Relaxed point defects in ZnAsNa (P4/nmm)

Each is one defect in a periodic cell, named by the atoms that it adds and removes. Nearby atoms may have rearranged, and its site needn't be the most stable one. Unless it was free, the lattice is the bulk crystal's, which may come from another functional.

As in place of one Na atom (As17Na15Zn16, charge -1, atomic moments summing to 0.5 μB), loosely relaxed in r2SCAN:
48
Lattice="0 8.2858 -7.0527 8.2858 0 -7.0527 -8.2858 0 -7.0527" pbc="T T T"
Na -0.959 7.325 -18.557
Na 1.017 5.283 -16.569
As -1.061 3.116 -15.59
As -5.171 7.224 -15.591
As 3.106 7.235 -15.567
As -1.104 7.182 -15.512
Zn 1.071 3.23 -14.189
Zn 1.018 7.274 -14.109
Zn -3.115 3.153 -13.989
Zn -5.132 5.169 -13.99
Zn -1.097 5.172 -13.988
Zn 3.13 5.185 -14.048
Zn -3.116 7.189 -13.989
Zn 5.159 7.214 -14.049
As 1.027 1.026 -12.925
As 1.047 5.169 -12.543
As 5.172 5.17 -12.489
As -3.117 5.171 -12.384
Na -0.99 3.046 -11.568
Na -5.192 3.092 -11.61
Na -1.036 7.249 -11.61
Na 3.097 7.246 -11.584
Na -5.254 7.302 -11.563
Na 3.011 3.013 -11.502
As 1.016 1.036 -10.565
Na -2.999 1.014 -9.519
Na 5.055 1.04 -9.518
Na 1.041 5.051 -9.521
Na -3.116 5.174 -9.47
Na 5.174 5.172 -9.475
As -5.14 3.144 -8.618
As -1.089 7.196 -8.62
As -1.053 3.106 -8.516
As 3.159 3.157 -8.458
Zn -1.013 1.019 -7.054
Zn 3.065 1.033 -7.052
Zn 7.108 0.984 -7.137
Zn -5.053 1.07 -7.136
Zn 1.034 3.061 -7.058
Zn 0.984 7.107 -7.138
Zn -3.103 3.128 -6.995
Zn -1.071 5.158 -6.996
As -3.117 1.044 -5.488
As 1.027 1.026 -5.466
As 5.171 1.01 -5.489
As 1.012 5.167 -5.49
Na -1.039 3.097 -4.531
Na 1.028 1.029 -2.414

As in place of one Na atom (As17Na15Zn16, charge -3, atomic moments summing to 0.5 μB), loosely relaxed in r2SCAN:
48
Lattice="0 8.2858 -7.0527 8.2858 0 -7.0527 -8.2858 0 -7.0527" pbc="T T T"
Na -0.951 7.305 -18.592
Na 1.075 5.304 -16.555
As -5.069 7.216 -15.651
As -1.035 3.163 -15.645
As 3.267 7.1 -15.554
As -1.059 7.182 -15.449
Zn 1.07 3.206 -14.218
Zn 1.135 7.406 -14.109
Zn -3.106 3.059 -13.996
Zn 3.13 5.122 -13.974
Zn -5.142 5.222 -13.97
Zn -1.102 5.152 -13.981
Zn -3.093 7.199 -13.956
Zn 5.181 7.3 -13.99
As 1.129 1.034 -12.977
As 1.036 5.173 -12.546
As -3.132 5.145 -12.395
As 5.149 5.208 -12.422
Na -5.158 2.975 -11.688
Na 3.125 7.382 -11.686
Na -1.019 7.256 -11.59
Na 2.898 2.941 -11.466
Na -0.96 3.055 -11.537
Na -5.379 7.419 -11.448
As 0.702 1.044 -10.479
Na -2.808 1.035 -9.55
Na 1.066 5.045 -9.502
Na -3.061 5.139 -9.468
Na 5.227 5.216 -9.49
Na 5.189 1.033 -9.428
Zn 2.199 1.038 -8.66
As -5.082 3.124 -8.607
As -1.03 7.186 -8.601
As 3.273 3.256 -8.519
As -1.063 3.161 -8.374
Zn -5.005 1.027 -7.165
Zn 1.076 7.152 -7.166
Zn 7.226 1.03 -7.109
Zn -1.016 1.028 -6.951
Zn 1.131 2.949 -7.05
Zn -3.101 3.141 -6.89
Zn -1.092 5.201 -6.923
As 5.304 1.034 -5.482
As 1.041 5.19 -5.489
As -3.157 1.029 -5.418
As 0.995 1.032 -5.39
Na -1.016 3.082 -4.547
Na 1.045 1.035 -2.393

As in place of one Zn atom (As17Na16Zn15, charge +3), loosely relaxed in r2SCAN:
48
Lattice="0 8.2858 -7.0527 8.2858 0 -7.0527 -8.2858 0 -7.0527" pbc="T T T"
Na -1.057 7.198 -18.674
Na 0.99 5.193 -16.595
As -1.048 3.118 -15.668
As -1.018 7.235 -15.668
As 3.1 7.198 -15.623
As -5.182 7.303 -15.528
Zn -3.09 3.12 -14.107
Zn 0.906 3.234 -14.108
Zn -1.032 5.176 -14.106
Zn -2.971 7.114 -14.106
Zn 1.024 7.232 -14.108
Zn 5.187 7.242 -14.108
Zn -5.173 5.148 -13.988
Zn 3.112 5.204 -13.991
As 1.096 1.025 -12.681
As 5.194 5.199 -12.55
As -3.089 5.162 -12.543
As 1.027 5.189 -12.546
Na -5.176 3.056 -11.615
Na -1.049 3.152 -11.616
Na 3.11 3.203 -11.57
Na -5.179 7.149 -11.57
Na -1.01 7.203 -11.618
Na 3.114 7.294 -11.621
Na -3.006 1.035 -9.59
Na 1.087 1.035 -9.544
Na 5.132 1.032 -9.542
Na -3.053 5.203 -9.537
Na 0.991 5.151 -9.536
Na 5.227 5.16 -9.542
As -1.006 3.114 -8.609
As 3.122 3.156 -8.569
As -1.057 7.239 -8.609
As -5.168 3.049 -8.479
Zn -1.003 1.033 -7.17
Zn 7.224 1.035 -7.171
As -5.175 1.033 -7.056
Zn 3.112 1.034 -7.053
Zn 1.037 3.108 -7.054
Zn -2.97 3.235 -7.056
Zn -1.03 5.177 -7.053
Zn 0.909 7.115 -7.053
As -3.158 1.039 -5.627
As 0.992 1.021 -5.539
As 5.234 1.043 -5.539
As 1.031 5.151 -5.497
Na -1.003 3.153 -4.573
Na 0.94 1.031 -2.536

Na in place of one As atom (As15Na17Zn16, charge +2), relaxed in r2SCAN:
48
Lattice="0 8.2858 -7.0527 8.2858 0 -7.0527 -8.2858 0 -7.0527" pbc="T T T"
Na -1.229 7.053 -18.631
Na 1.038 5.19 -16.624
As -1.035 3.107 -15.703
As -5.18 7.25 -15.702
As 3.112 7.244 -15.614
As -1.026 7.256 -15.633
Zn 1.031 3.03 -14.25
Zn 3.092 5.145 -14.127
Zn -1.014 5.153 -14.145
Zn 1.036 7.161 -14.078
Zn -3.132 7.268 -14.148
Zn 5.212 7.263 -14.129
As -3.105 5.176 -12.656
As 1.039 5.01 -12.585
As 5.181 5.175 -12.641
Na 1.033 1.035 -11.993
Na -5.164 3.115 -11.671
Na -1.046 7.238 -11.671
Na 3.116 7.241 -11.67
Na -1.233 3.304 -11.572
Na 3.303 3.299 -11.579
Na -4.977 7.051 -11.572
Na -3.091 1.037 -9.568
Na 5.166 1.032 -9.57
Na 1.034 5.162 -9.567
Na -3.107 5.177 -9.503
Na 5.179 5.177 -9.508
Na 1.039 1.033 -8.985
As -5.188 3.099 -8.647
As -1.038 3.109 -8.563
As 3.101 3.099 -8.58
As -1.026 7.257 -8.645
Zn -5.251 1.031 -7.198
Zn 7.324 1.04 -7.2
Zn 1.041 7.323 -7.198
Zn -3.139 3.09 -7.079
Zn 5.205 3.085 -7.094
Zn -1.019 5.209 -7.076
Zn 3.088 5.203 -7.093
Zn -1.117 1.032 -7.027
Zn 3.196 1.035 -7.025
Zn 1.039 3.189 -7.027
As 1.038 1.033 -5.561
As -3.268 1.036 -5.539
As 5.346 1.031 -5.534
As 1.036 5.343 -5.537
Na -1.042 3.112 -4.619
Na 1.036 1.034 -2.594

Na in place of one As atom (As15Na17Zn16, charge +4), loosely relaxed in r2SCAN:
48
Lattice="0 8.2858 -7.0527 8.2858 0 -7.0527 -8.2858 0 -7.0527" pbc="T T T"
Na -1.236 7.039 -18.588
Na 1.041 5.304 -16.668
As -1.042 3.113 -15.654
As -5.174 7.244 -15.65
As -1.038 7.247 -15.6
As 3.105 7.251 -15.592
Zn 1.03 3.408 -14.392
Zn -3.118 3.139 -14.074
Zn -5.144 5.164 -14.074
Zn -1.067 5.191 -14.072
Zn 3.136 5.188 -14.073
Zn -3.095 7.214 -14.076
Zn 1.024 7.219 -14.103
Zn 5.17 7.22 -14.074
Na 1.036 1.038 -12.56
As 1.041 5.022 -12.552
As -3.105 5.176 -12.564
As 5.181 5.177 -12.574
Na -5.184 3.097 -11.623
Na 3.114 7.244 -11.629
Na -1.027 7.256 -11.623
Na -1.236 3.306 -11.52
Na 3.323 3.307 -11.534
Na -4.977 7.044 -11.525
Na -2.978 1.039 -9.617
Na 5.05 1.03 -9.616
Na 1.032 5.052 -9.615
Na -3.107 5.178 -9.495
Na 5.18 5.178 -9.5
Na 1.035 1.036 -9.184
As -5.182 3.101 -8.595
As -1.03 7.253 -8.594
As -1.035 3.105 -8.54
As 3.11 3.109 -8.547
Zn -4.876 1.03 -7.337
Zn 6.949 1.039 -7.338
Zn 1.04 6.947 -7.335
Zn -1.059 1.024 -7.052
Zn 3.136 1.046 -7.051
Zn 1.047 3.13 -7.053
Zn -3.096 3.134 -7.023
Zn -1.062 5.165 -7.022
As -3.255 1.036 -5.504
As 1.038 1.032 -5.527
As 5.332 1.031 -5.501
As 1.035 5.326 -5.504
Na -1.038 3.109 -4.58
Na 1.037 1.032 -2.509

Na in place of one As atom (As15Na17Zn16, charge -2), relaxed in r2SCAN:
48
Lattice="0 8.2858 -7.0527 8.2858 0 -7.0527 -8.2858 0 -7.0527" pbc="T T T"
Na -1.19 7.074 -18.739
Na 1.036 5.121 -16.609
As -1.038 3.111 -15.71
As -5.183 7.251 -15.696
As -1.008 7.279 -15.694
As 3.08 7.276 -15.704
Zn -0.972 5.14 -14.22
Zn 3.06 5.128 -14.246
Zn -3.146 7.314 -14.218
Zn 5.229 7.297 -14.247
Zn 1.041 7.211 -14.072
Zn 1.049 2.862 -13.854
Zn -0.791 1.015 -13.848
Zn -7.262 7.491 -13.828
As -3.107 5.177 -12.734
As 5.183 5.176 -12.748
As 1.05 5.191 -12.624
Na 1.03 1.051 -11.697
Na -5.173 3.109 -11.711
Na -1.202 3.269 -11.697
Na 3.284 3.272 -11.685
Na -5.019 7.089 -11.693
Na -1.038 7.242 -11.71
Na 3.116 7.237 -11.674
Na -3.164 1.034 -9.554
Na 5.236 1.035 -9.556
Na -3.109 5.179 -9.583
Na 1.037 5.234 -9.553
Na 5.178 5.18 -9.536
Na 1.039 1.034 -8.966
As -5.161 3.123 -8.73
As -1.007 3.077 -8.661
As -1.053 7.232 -8.728
As 3.08 3.077 -8.642
Zn 5.218 3.04 -7.168
Zn -3.154 3.053 -7.197
Zn -0.981 5.225 -7.197
Zn 3.044 5.214 -7.165
Zn -1.066 1.042 -7.019
Zn 3.145 1.027 -7.016
Zn 1.03 3.135 -7.023
Zn -5.42 1.054 -6.777
As -3.08 1.047 -5.572
As 1.038 1.031 -5.564
As 5.165 1.019 -5.57
As 1.025 5.147 -5.573
Na -1.042 3.114 -4.625
Na 1.036 1.035 -2.404

Na in place of one As atom (As15Na17Zn16, charge -4), relaxed in r2SCAN:
48
Lattice="0 8.2858 -7.0527 8.2858 0 -7.0527 -8.2858 0 -7.0527" pbc="T T T"
Na -1.113 7.167 -18.665
Na 1.036 5.179 -16.609
As -1.087 3.159 -15.806
As -5.124 7.194 -15.81
As -1.045 7.238 -15.602
As 3.089 7.261 -15.635
Zn -1.011 5.119 -14.188
Zn 3.109 5.13 -14.201
Zn 5.217 7.243 -14.204
Zn -3.164 7.275 -14.192
Zn -0.777 1.009 -13.954
Zn 1.029 2.836 -13.954
Zn 1.027 7.222 -14.046
Zn -7.243 7.519 -13.939
As 1.04 5.146 -12.651
As -3.106 5.177 -12.646
As 5.183 5.174 -12.589
Na 1.035 1.037 -11.844
Na -5.156 3.127 -11.725
Na -1.056 7.224 -11.724
Na 3.135 7.217 -11.709
Na -1.111 3.179 -11.643
Na 3.187 3.183 -11.61
Na -5.102 7.182 -11.641
Na -3.105 1.029 -9.56
Na 5.176 1.035 -9.556
Na -3.107 5.179 -9.594
Na 1.039 5.177 -9.557
Na 5.18 5.178 -9.588
Na 1.036 1.037 -9.11
As -5.097 3.182 -8.779
As -1.115 7.173 -8.777
As -1.016 3.091 -8.586
As 3.117 3.118 -8.549
Zn -3.143 3.106 -7.152
Zn 5.235 3.08 -7.14
Zn -1.028 5.222 -7.149
Zn 3.084 5.238 -7.135
Zn -1.057 1.026 -6.994
Zn 3.13 1.041 -6.995
Zn 1.047 3.131 -6.993
Zn -5.437 1.058 -6.897
As -3.129 1.037 -5.599
As 5.201 1.031 -5.602
As 1.037 5.207 -5.596
As 1.037 1.033 -5.498
Na -1.052 3.131 -4.653
Na 1.036 1.033 -2.388

Na in place of one As atom (As15Na17Zn16, charge +3, atomic moments summing to 0.4 μB), relaxed in r2SCAN:
48
Lattice="0 8.2858 -7.0527 8.2858 0 -7.0527 -8.2858 0 -7.0527" pbc="T T T"
Na -1.222 7.06 -18.624
Na 1.041 5.259 -16.638
As -1.043 3.113 -15.669
As -5.171 7.242 -15.668
As -1.029 7.254 -15.623
As 3.104 7.251 -15.61
Zn 1.031 3.281 -14.322
Zn -1.046 5.187 -14.106
Zn 3.121 5.184 -14.096
Zn -3.097 7.235 -14.109
Zn 1.029 7.215 -14.091
Zn 5.173 7.236 -14.098
As 1.039 5.057 -12.566
As -3.105 5.176 -12.601
As 5.181 5.176 -12.597
Na 1.037 1.036 -12.324
Na -5.18 3.102 -11.638
Na -1.223 3.293 -11.567
Na 3.298 3.293 -11.572
Na -4.99 7.061 -11.567
Na 3.11 7.247 -11.642
Na -1.032 7.251 -11.639
Na -3.024 1.039 -9.585
Na 5.097 1.03 -9.586
Na 1.033 5.097 -9.585
Na -3.107 5.177 -9.508
Na 5.18 5.177 -9.507
Na 1.036 1.037 -9.148
As -5.179 3.104 -8.611
As -1.032 3.104 -8.559
As 3.103 3.1 -8.571
As -1.034 7.249 -8.611
Zn -5.002 1.029 -7.268
Zn 7.075 1.039 -7.269
Zn 1.041 7.075 -7.267
Zn 5.17 3.117 -7.055
Zn 3.121 5.168 -7.054
Zn -1.065 1.027 -7.041
Zn 3.141 1.042 -7.038
Zn -3.1 3.116 -7.047
Zn 1.044 3.136 -7.041
Zn -1.045 5.17 -7.046
As -3.222 1.034 -5.517
As 1.038 1.033 -5.525
As 5.297 1.032 -5.515
As 1.037 5.294 -5.517
Na -1.034 3.105 -4.59
Na 1.037 1.031 -2.498

Na in place of one As atom (As15Na17Zn16, charge -1, atomic moments summing to 0.4 μB), relaxed in r2SCAN:
48
Lattice="0 8.2858 -7.0527 8.2858 0 -7.0527 -8.2858 0 -7.0527" pbc="T T T"
Na -1.193 7.077 -18.731
Na 1.035 5.133 -16.604
As -1.082 3.153 -15.767
As -5.137 7.206 -15.758
As -1.002 7.282 -15.685
As 3.101 7.256 -15.683
Zn 3.057 5.136 -14.191
Zn -0.997 5.151 -14.217
Zn -3.134 7.29 -14.215
Zn 5.221 7.3 -14.192
Zn 1.037 7.199 -14.074
Zn -0.834 1.113 -13.958
Zn 0.954 2.904 -13.97
Zn -7.171 7.45 -13.953
As -3.107 5.178 -12.706
As 5.182 5.174 -12.72
As 1.027 5.154 -12.612
Na 1.028 1.047 -11.788
Na -5.173 3.11 -11.675
Na -1.209 3.277 -11.671
Na 3.28 3.265 -11.679
Na -5.011 7.083 -11.666
Na -1.039 7.243 -11.675
Na 3.12 7.232 -11.691
Na -3.152 1.033 -9.551
Na 5.225 1.036 -9.551
Na 1.038 5.222 -9.551
Na 5.178 5.179 -9.577
Na -3.108 5.179 -9.515
Na 1.041 1.03 -8.978
As -5.221 3.065 -8.616
As -1.026 3.096 -8.639
As 3.075 3.073 -8.634
As -0.993 7.291 -8.616
Zn 5.206 3.065 -7.165
Zn 3.069 5.204 -7.162
Zn -3.145 3.05 -7.145
Zn -0.98 5.215 -7.144
Zn -1.077 1.035 -7.02
Zn 3.157 1.033 -7.018
Zn 1.036 3.149 -7.023
Zn -5.377 0.958 -6.892
As -3.116 1.025 -5.559
As 1.039 1.031 -5.567
As 5.199 1.043 -5.557
As 1.048 5.189 -5.561
Na -1.044 3.119 -4.641
Na 1.036 1.034 -2.472

Na in place of one As atom (As15Na17Zn16, charge -3, atomic moments summing to 0.3 μB), relaxed in r2SCAN:
48
Lattice="0 8.2858 -7.0527 8.2858 0 -7.0527 -8.2858 0 -7.0527" pbc="T T T"
Na -1.146 7.134 -18.697
Na 1.037 5.143 -16.604
As -1.069 3.141 -15.767
As -5.143 7.213 -15.768
As -1.035 7.25 -15.625
As 3.098 7.257 -15.644
Zn -0.999 5.124 -14.192
Zn 3.084 5.121 -14.216
Zn -3.16 7.286 -14.193
Zn 5.233 7.271 -14.218
Zn 1.036 7.219 -14.052
Zn -0.79 1.016 -13.935
Zn 1.042 2.856 -13.94
Zn -7.254 7.497 -13.931
As -3.106 5.176 -12.667
As 5.182 5.175 -12.664
As 1.045 5.16 -12.633
Na 1.035 1.041 -11.834
Na -5.164 3.118 -11.72
Na -1.141 3.208 -11.65
Na -1.047 7.233 -11.72
Na 3.127 7.222 -11.696
Na 3.223 3.221 -11.645
Na -5.074 7.147 -11.649
Na -3.139 1.035 -9.552
Na 5.213 1.035 -9.551
Na -3.107 5.178 -9.587
Na 1.035 5.21 -9.551
Na 5.18 5.177 -9.574
Na 1.037 1.035 -9.055
As -5.128 3.155 -8.769
As -1.086 7.2 -8.769
As -1.025 3.097 -8.593
As 3.107 3.105 -8.573
Zn -3.16 3.081 -7.167
Zn -1.008 5.234 -7.165
Zn 5.233 3.067 -7.141
Zn 3.073 5.231 -7.139
Zn -1.061 1.035 -6.997
Zn 3.137 1.032 -6.997
Zn 1.038 3.133 -7
Zn -5.421 1.051 -6.877
As -3.117 1.043 -5.579
As 5.193 1.024 -5.579
As 1.03 5.189 -5.58
As 1.037 1.033 -5.523
Na -1.05 3.128 -4.644
Na 1.036 1.035 -2.407

Zn in place of one As atom (As15Na16Zn17, charge +3), relaxed in r2SCAN:
48
Lattice="0 8.2858 -7.0527 8.2858 0 -7.0527 -8.2858 0 -7.0527" pbc="T T T"
Na -1.12 7.163 -18.688
Na 1.04 5.266 -16.631
As -1.031 3.102 -15.581
As 3.12 7.236 -15.627
As -5.184 7.253 -15.581
As -1.027 7.256 -15.642
Zn 1.026 3.386 -14.239
Zn -5.159 5.122 -14.07
Zn -1.052 5.234 -14.069
Zn 3.133 5.22 -14.054
Zn -3.051 7.23 -14.073
Zn 5.136 7.224 -14.055
Zn 1.038 7.267 -14.109
Zn 1.036 1.035 -13.114
As -3.105 5.176 -12.555
As 1.041 5.155 -12.542
As 5.182 5.175 -12.545
Na -5.197 3.083 -11.594
Na -1.121 3.19 -11.626
Na 3.196 3.192 -11.635
Na -5.087 7.16 -11.627
Na -1.013 7.269 -11.593
Na 3.094 7.264 -11.593
Na -3.016 1.038 -9.578
Na 5.09 1.031 -9.577
Na 1.032 5.087 -9.578
Na -3.107 5.178 -9.506
Na 5.18 5.177 -9.51
Na 1.036 1.035 -9.421
As -1.048 3.119 -8.576
As 3.1 3.099 -8.589
As -5.204 3.082 -8.526
As -1.009 7.273 -8.525
Zn -4.897 1.025 -7.187
Zn 6.969 1.044 -7.187
Zn 1.046 6.97 -7.185
Zn -1.013 1.035 -7.058
Zn 3.09 1.033 -7.055
Zn 1.035 3.084 -7.06
Zn -3.064 3.129 -7.006
Zn 5.123 3.123 -7.019
Zn -1.059 5.135 -7.004
As -3.125 1.037 -5.491
As 1.037 1.033 -5.507
As 5.2 1.03 -5.488
As 1.035 5.197 -5.492
Na -1.016 3.085 -4.544
Na 1.037 1.034 -2.471

Zn in place of one As atom (As15Na16Zn17, charge -1), relaxed in r2SCAN:
48
Lattice="0 8.2858 -7.0527 8.2858 0 -7.0527 -8.2858 0 -7.0527" pbc="T T T"
Na -1.067 7.206 -18.712
Na 1.036 5.155 -16.582
As -1.021 7.267 -15.678
As 3.09 7.268 -15.689
As -1.044 3.116 -15.626
As -5.198 7.269 -15.579
Zn 3.097 5.193 -14.154
Zn 5.164 7.262 -14.151
Zn -1.007 5.184 -14.144
Zn -3.096 7.279 -14.134
Zn 1.04 7.285 -14.116
Zn -1.044 1.025 -13.933
Zn 1.057 3.108 -13.936
Zn -7.3 7.204 -13.926
Zn 1.049 1.013 -12.72
As -3.104 5.176 -12.629
As 5.18 5.178 -12.631
As 1.045 5.277 -12.593
Na -1.059 3.133 -11.692
Na 3.153 3.143 -11.66
Na -5.158 7.228 -11.693
Na -5.18 3.1 -11.642
Na -1.028 7.251 -11.641
Na 3.094 7.258 -11.616
Na -3.108 5.182 -9.565
Na -3.126 1.037 -9.526
Na 1.041 1.023 -9.527
Na 5.199 1.036 -9.527
Na 1.035 5.198 -9.525
Na 5.177 5.183 -9.528
As -5.16 3.131 -8.605
As -1.013 3.086 -8.645
As 3.089 3.091 -8.627
As -1.053 7.236 -8.595
Zn -0.983 1.038 -7.064
Zn 3.069 1.029 -7.059
Zn 1.033 3.05 -7.067
Zn -3.088 3.097 -7.107
Zn 5.172 3.079 -7.091
Zn -1.025 5.158 -7.102
Zn 3.079 5.166 -7.081
Zn -5.143 1.093 -6.873
As -2.981 1.045 -5.54
As 1.041 1.026 -5.517
As 5.076 1.028 -5.537
As 1.027 5.046 -5.54
Na -1.027 3.094 -4.566
Na 1.032 1.043 -2.341

Zn in place of one As atom (As15Na16Zn17, charge -3), relaxed in r2SCAN:
48
Lattice="0 8.2858 -7.0527 8.2858 0 -7.0527 -8.2858 0 -7.0527" pbc="T T T"
Na -0.986 7.295 -18.659
Na 1.036 5.16 -16.581
As -1.073 3.144 -15.739
As -5.139 7.209 -15.742
As -1.042 7.245 -15.612
As 3.1 7.254 -15.626
Zn -1.019 5.134 -14.151
Zn 3.095 5.14 -14.157
Zn -3.152 7.266 -14.152
Zn 5.213 7.258 -14.16
Zn 1.033 7.261 -14.08
Zn -0.843 1.018 -13.971
Zn 1.033 2.91 -13.973
Zn -7.247 7.442 -13.973
As -3.105 5.177 -12.615
As 1.037 5.196 -12.625
As 5.181 5.176 -12.608
Zn 1.038 1.033 -12.335
Na -5.158 3.115 -11.689
Na -1.046 7.232 -11.689
Na 3.119 7.235 -11.675
Na -0.986 3.048 -11.621
Na 3.061 3.062 -11.606
Na -5.227 7.306 -11.62
Na -3.107 5.177 -9.584
Na 5.179 5.177 -9.585
Na -3.123 1.035 -9.527
Na 1.035 1.035 -9.476
Na 5.196 1.035 -9.527
Na 1.036 5.194 -9.527
As -5.129 3.155 -8.701
As -1.085 7.201 -8.702
As -1.027 3.1 -8.571
As 3.113 3.111 -8.559
Zn -3.141 3.093 -7.107
Zn 5.224 3.088 -7.1
Zn -1.019 5.216 -7.103
Zn 3.093 5.221 -7.097
Zn -1.02 1.033 -7.024
Zn 3.095 1.035 -7.025
Zn 1.041 3.092 -7.026
Zn -5.369 1.052 -6.918
As -3.084 1.035 -5.571
As 5.16 1.031 -5.573
As 1.039 5.156 -5.571
As 1.038 1.033 -5.494
Na -1.043 3.117 -4.621
Na 1.037 1.033 -2.386

Zn in place of one As atom (As15Na16Zn17, charge +2, atomic moments summing to 0.5 μB), relaxed in r2SCAN:
48
Lattice="0 8.2858 -7.0527 8.2858 0 -7.0527 -8.2858 0 -7.0527" pbc="T T T"
Na -1.093 7.189 -18.723
Na 1.04 5.226 -16.602
As -1.109 3.179 -15.675
As -5.108 7.18 -15.67
As -1.005 7.279 -15.669
As 3.136 7.219 -15.629
Zn 0.876 3.297 -14.165
Zn -1.06 5.247 -14.107
Zn 3.1 5.19 -14.059
Zn -3.037 7.223 -14.109
Zn 1.038 7.268 -14.114
Zn 5.166 7.257 -14.061
Zn 1.037 1.035 -13.011
As -3.106 5.176 -12.569
As 1.013 5.186 -12.551
As 5.181 5.176 -12.577
Na 3.171 3.161 -11.67
Na -5.208 3.075 -11.58
Na -1.114 3.179 -11.619
Na -5.097 7.173 -11.619
Na -1.004 7.279 -11.579
Na 3.104 7.253 -11.642
Na 5.179 5.177 -9.578
Na -3.059 1.038 -9.549
Na 5.132 1.031 -9.549
Na 1.033 5.13 -9.55
Na -3.107 5.177 -9.469
Na 1.039 1.031 -9.442
As -1.063 3.135 -8.581
As 3.078 3.076 -8.617
As -5.277 3.008 -8.437
As -0.937 7.347 -8.437
Zn -4.982 0.88 -7.106
Zn -1.01 1.036 -7.063
Zn 3.089 1.033 -7.059
Zn 7.06 1.194 -7.108
Zn 1.035 3.081 -7.066
Zn 5.109 3.13 -7.056
Zn 3.134 5.108 -7.055
Zn 1.191 7.053 -7.111
Zn -3.092 3.096 -7.012
Zn -1.026 5.163 -7.01
As -3.088 1.011 -5.503
As 1.038 1.033 -5.521
As 5.167 1.056 -5.5
As 1.061 5.163 -5.501
Na -1.032 3.103 -4.588
Na 1.036 1.034 -2.461

Zn in place of one As atom (As15Na16Zn17, charge -2, atomic moments summing to 0.4 μB), relaxed in r2SCAN:
48
Lattice="0 8.2858 -7.0527 8.2858 0 -7.0527 -8.2858 0 -7.0527" pbc="T T T"
Na -1.03 7.253 -18.699
Na 1.035 5.155 -16.581
As -1.054 3.126 -15.68
As -5.166 7.237 -15.67
As 3.096 7.26 -15.657
As -1.031 7.255 -15.649
Zn 3.092 5.162 -14.155
Zn 5.194 7.263 -14.157
Zn -1.013 5.159 -14.144
Zn -3.124 7.272 -14.142
Zn 1.036 7.273 -14.097
Zn -0.938 1.023 -13.957
Zn 1.046 3.009 -13.959
Zn -7.267 7.334 -13.956
As -3.105 5.176 -12.617
As 1.041 5.238 -12.605
As 5.18 5.177 -12.622
Zn 1.043 1.028 -12.525
Na -5.172 3.107 -11.653
Na -1.026 3.098 -11.652
Na -1.036 7.243 -11.653
Na -5.182 7.253 -11.651
Na 3.104 3.101 -11.645
Na 3.111 7.246 -11.648
Na -3.107 5.177 -9.572
Na 5.177 5.18 -9.558
Na -3.126 1.035 -9.526
Na 1.038 1.033 -9.511
Na 5.2 1.036 -9.527
Na 1.036 5.197 -9.525
As -5.154 3.132 -8.648
As -1.024 3.095 -8.606
As 3.101 3.101 -8.596
As -1.061 7.224 -8.649
Zn -3.12 3.089 -7.104
Zn 5.197 3.083 -7.093
Zn -1.018 5.192 -7.103
Zn 3.086 5.195 -7.089
Zn -1.007 1.035 -7.042
Zn 3.084 1.034 -7.042
Zn 1.037 3.078 -7.045
Zn -5.262 1.054 -6.901
As 5.119 1.03 -5.551
As 1.034 5.108 -5.551
As -3.037 1.037 -5.549
As 1.038 1.032 -5.505
Na -1.037 3.109 -4.596
Na 1.035 1.036 -2.371

Zn in place of one Na atom (As16Na15Zn17, charge +1), relaxed in r2SCAN:
48
Lattice="0 8.2858 -7.0527 8.2858 0 -7.0527 -8.2858 0 -7.0527" pbc="T T T"
Na -1.041 7.241 -18.694
Na 1.033 5.169 -16.597
As -0.947 7.335 -15.705
As 3.034 7.32 -15.704
As -1.029 3.098 -15.608
As -5.186 7.256 -15.608
Zn -0.999 5.201 -14.134
Zn 3.075 5.193 -14.135
Zn -3.082 7.281 -14.136
Zn 1.04 7.271 -14.093
Zn 5.161 7.28 -14.138
Zn -1.048 1.038 -14.044
Zn 1.031 3.117 -14.045
Zn -7.244 7.235 -14.045
As -3.107 5.174 -12.665
As 5.182 5.173 -12.664
As 1.038 5.202 -12.574
As 1.036 1.035 -12.457
Na -5.181 3.097 -11.616
Na -1.045 3.115 -11.642
Na 3.116 3.113 -11.641
Na -5.171 7.241 -11.638
Na -1.028 7.25 -11.616
Na 3.099 7.255 -11.619
Zn 1.031 1.047 -9.638
Na -3.111 1.028 -9.544
Na 5.184 1.034 -9.544
Na -3.107 5.176 -9.519
Na 1.04 5.182 -9.544
Na 5.18 5.176 -9.523
As -0.958 3.029 -8.652
As 3.018 3.017 -8.653
As -5.198 3.086 -8.547
As -1.016 7.268 -8.547
Zn -3.09 3.066 -7.085
Zn 5.153 3.067 -7.084
Zn -0.998 5.162 -7.082
Zn 3.073 5.154 -7.08
Zn -5.165 1.029 -6.991
Zn -1.01 1.035 -7.035
Zn 3.083 1.029 -7.037
Zn 1.033 3.08 -7.036
As -3.079 1.031 -5.521
As 1.037 1.033 -5.498
As 5.154 1.031 -5.521
As 1.037 5.148 -5.521
Na -1.03 3.098 -4.564
Na 1.036 1.034 -2.461
